Relaxed structures: Fm-3m Al(111) on Imm2 Cu2SnTe3(101)

7 cells of Al(111) on 1 of Cu2SnTe3(101), with [12-3] along [10-1]; the film is strained by +0.2% and +0.0% in the plane and +0.1% along its normal. The learned potential PET-MAD placed the film on the substrate, for up to three pairs of terminations. DFT then relaxed up to 6 Å on each side of the interface, with the rest of the substrate held and the rest of the film rigid, and the same atoms of each slab alone.

The interface (Al42Cu8Sn4Te12), relaxed in r2SCAN+rVV10:
66
Lattice="7.4419 0 0 -3.7209 6.4596 0 0 0 38.4" pbc="T T F"
Te 3.774 2.288 6.511
Te 0.053 4.161 6.509
Te 3.505 6.458 6.517
Sn -1.279 6.457 7.282
Cu 6.175 2.157 7.425
Cu 2.454 4.296 7.421
Te -1.174 2.322 9.996
Te 2.547 4.136 9.991
Te 2.288 0.002 10.183
Sn 5.033 0 10.866
Cu 1.179 2.2 10.962
Cu 4.9 4.259 10.962
Te 1.366 2.326 13.508
Te -2.355 4.134 13.508
Te 4.776 0.004 13.731
Sn -3.624 6.459 14.396
Cu 3.722 2.23 14.477
Cu 0.006 4.237 14.471
Te 0.081 4.059 17.047
Te 3.802 2.399 17.052
Te 7.149 0.009 17.258
Sn -1.176 6.457 17.9
Cu 6.104 2.224 18.391
Cu 2.382 4.243 18.382
Al 5.032 0.971 20.388
Al 0.251 1.848 20.391
Al 2.893 2.795 20.411
Al -1.842 3.722 20.395
Al 0.82 4.662 20.391
Al 3.455 5.522 20.396
Al 2.384 0.026 20.557
Al 6.619 0.667 22.713
Al 4.508 2.509 22.722
Al -0.293 3.42 22.721
Al 2.371 4.349 22.73
Al 1.836 1.589 22.775
Al -2.426 5.26 22.777
Al 0.26 6.196 22.77
Al 0.772 0.357 25.067
Al 3.429 1.28 25.067
Al 6.087 2.202 25.067
Al 1.303 3.125 25.067
Al 3.961 4.048 25.067
Al -0.823 4.971 25.067
Al 1.835 5.894 25.067
Al 2.366 0.049 27.365
Al 5.024 0.972 27.365
Al 0.24 1.895 27.365
Al 2.898 2.818 27.365
Al -1.886 3.74 27.365
Al 0.772 4.663 27.365
Al 3.429 5.586 27.365
Al 6.624 0.659 29.66
Al 1.84 1.582 29.66
Al 4.498 2.505 29.66
Al -0.286 3.427 29.66
Al 2.372 4.35 29.66
Al -2.413 5.273 29.66
Al 0.245 6.196 29.66
Al 0.776 0.344 31.977
Al 3.434 1.267 31.977
Al 6.092 2.19 31.977
Al 1.308 3.113 31.977
Al 3.966 4.036 31.977
Al -0.818 4.958 31.977
Al 1.84 5.881 31.977

The strained slab of Fm-3m Al(111) alone (Al42), relaxed in r2SCAN+rVV10:
42
Lattice="7.4419 0 0 -3.7209 6.4596 0 0 0 25.6" pbc="T T F"
Al 2.401 0.026 7.003
Al 5.059 0.949 7.003
Al 0.275 1.872 7.003
Al 2.933 2.795 7.003
Al -1.852 3.717 7.003
Al 0.806 4.64 7.003
Al 3.464 5.563 7.003
Al 6.633 0.645 9.333
Al 1.849 1.568 9.333
Al 4.507 2.49 9.333
Al -0.277 3.413 9.333
Al 2.381 4.336 9.333
Al -2.403 5.259 9.333
Al 0.254 6.182 9.333
Al 0.785 0.343 11.651
Al 3.442 1.266 11.651
Al 6.1 2.188 11.651
Al 1.316 3.111 11.651
Al 3.974 4.034 11.651
Al -0.81 4.957 11.651
Al 1.848 5.88 11.651
Al 2.379 0.035 13.949
Al 5.037 0.958 13.949
Al 0.253 1.881 13.949
Al 2.911 2.804 13.949
Al -1.873 3.726 13.949
Al 0.785 4.649 13.949
Al 3.443 5.572 13.949
Al 6.637 0.645 16.244
Al 1.853 1.568 16.244
Al 4.511 2.491 16.244
Al -0.273 3.413 16.244
Al 2.385 4.336 16.244
Al -2.399 5.259 16.244
Al 0.258 6.182 16.244
Al 0.789 0.33 18.561
Al 3.447 1.253 18.561
Al 6.105 2.176 18.561
Al 1.321 3.099 18.561
Al 3.979 4.022 18.561
Al -0.805 4.944 18.561
Al 1.853 5.867 18.561
